Relaxed structures: In0.125Ga0.875Sb/AlAs0.375Sb0.625 on In0.75Ga0.25As(001)

Each layer is strained to the substrate's lattice, and an alloy is one quasirandom cell.

A superlattice of the two layers (Al24As11Ga20In4Sb37), relaxed in r2SCAN:
96
Lattice="8.4527 0 0 0 8.4527 0 0 0 36.9123" pbc="T T T"
In 0.055 0.077 0.741
Ga 0.063 4.167 0.74
Ga 4.172 4.236 0.695
Ga 4.159 8.443 0.695
Sb 6.335 4.289 2.206
Sb 6.236 8.373 2.289
Sb 2.129 4.208 2.371
Sb 2.207 0.015 2.456
In 6.307 2.129 3.928
Ga 6.329 6.311 3.895
Ga 2.156 2.133 3.993
Ga 2.126 6.318 3.953
Sb 4.24 6.322 5.516
Sb 8.441 6.335 5.497
Sb 0.073 2.112 5.584
Sb 4.162 2.121 5.649
Ga 0.01 4.244 7.117
Ga 4.218 4.257 7.131
Ga 0.01 8.43 7.114
Ga 4.218 8.417 7.131
Sb 2.124 4.244 8.689
Sb 6.33 4.231 8.67
Sb 2.111 8.434 8.707
Sb 6.342 8.448 8.688
Ga 6.32 2.126 10.247
Ga 2.131 2.125 10.257
Ga 2.128 6.328 10.263
Ga 6.319 6.328 10.251
Sb 8.445 2.197 11.783
Sb 0.001 6.266 11.763
Sb 4.219 6.341 11.848
Sb 4.233 2.11 11.866
Ga 0.008 4.249 13.419
Ga 4.224 4.239 13.431
Ga 4.216 8.438 13.441
In 8.45 8.443 13.442
Sb 2.111 4.23 15.005
Sb 6.347 4.306 14.987
Sb 2.193 0.001 15.103
Sb 6.247 8.362 15.09
Ga 2.122 2.141 16.606
Ga 2.134 6.316 16.613
In 6.344 2.138 16.709
Ga 6.322 6.306 16.706
Sb 0.05 6.333 18.22
Sb 0.144 2.115 18.317
Sb 4.094 2.136 18.303
Sb 4.18 6.31 18.258
Al 4.09 8.451 19.831
Al 0.147 4.25 19.867
Al 4.089 4.222 19.88
Al 0.147 8.425 19.858
Sb 6.331 0.012 21.269
Sb 6.339 4.211 21.289
As 2.123 4.231 21.376
As 2.134 8.444 21.354
Al 2.123 2.108 22.747
Al 2.191 6.342 22.721
Al 6.238 6.343 22.825
Al 6.34 2.107 22.877
As 0.031 2.11 24.172
As 4.201 2.111 24.173
As 4.191 6.339 24.2
Sb 0.014 6.341 24.255
Al 4.214 0.009 25.55
Al 4.214 4.215 25.55
Al 0.008 0.14 25.671
Al 0.008 4.085 25.67
Sb 2.149 0.045 27.19
Sb 6.3 0.045 27.2
Sb 2.151 4.18 27.195
Sb 6.299 4.181 27.204
Al 2.113 6.343 28.697
Al 6.344 6.342 28.746
Al 2.228 2.109 28.825
Al 6.21 2.11 28.867
Sb 0.021 2.112 30.312
As 4.19 2.102 30.31
Sb 0.034 6.344 30.322
Sb 4.199 6.351 30.303
Al 4.127 4.11 31.75
Al 4.132 0.118 31.795
Al 0.117 0.011 31.914
Al 0.116 4.22 31.905
As 2.168 0.049 33.318
Sb 6.31 0.045 33.333
As 2.185 4.187 33.28
Sb 6.284 4.191 33.286
Al 2.251 6.329 34.595
Al 2.148 2.138 34.745
Al 6.175 6.326 34.817
Al 6.324 2.141 34.938
As 0.057 2.218 36.138
Sb 0.054 6.257 36.071
As 4.182 2.116 36.238
As 4.138 6.339 36.207
